Relaxed surfaces of Al5N4In2 (P3m1)

Miller indices refer to the conventional cell with roughly a = 3.1 Å, c = 18.1 Å. A slab's termination, or an adsorbate's site, needn't be the most stable one. Unless it was free, the lattice is the bulk crystal's, which may come from another functional.

A (0001) slab (5 Al, 2 In and 4 N atoms), relaxed in r2SCAN with the first 6 atoms held:
11
Lattice="3.1057 0 0 -1.5528 2.6896 0 0 0 30.0905" pbc="T T F"
N 0 1.793 11.581
Al 0 0 12.168
N 0 0 14.07
Al 0 1.793 14.657
N 0 1.793 16.561
Al 0 0 17.166
Al 0 0 7.172
N 0 0 9.099
Al 0 1.793 9.679
In 0 0 19.937
In 0 1.793 22.721

A (0001) slab (5 Al, 2 In and 4 N atoms), relaxed in r2SCAN with the first 6 atoms held:
11
Lattice="3.1057 0 0 -1.5528 2.6896 0 0 0 29.8864" pbc="T T F"
N 0 0 11.846
Al 0 1.793 12.424
N 0 1.793 14.326
Al 0 0 14.912
N 0 0 16.814
Al 0 1.793 17.402
In 0 1.793 7.502
Al 0 0 9.927
N 0 1.793 19.301
Al 0 0 19.92
In 0 0 22.757
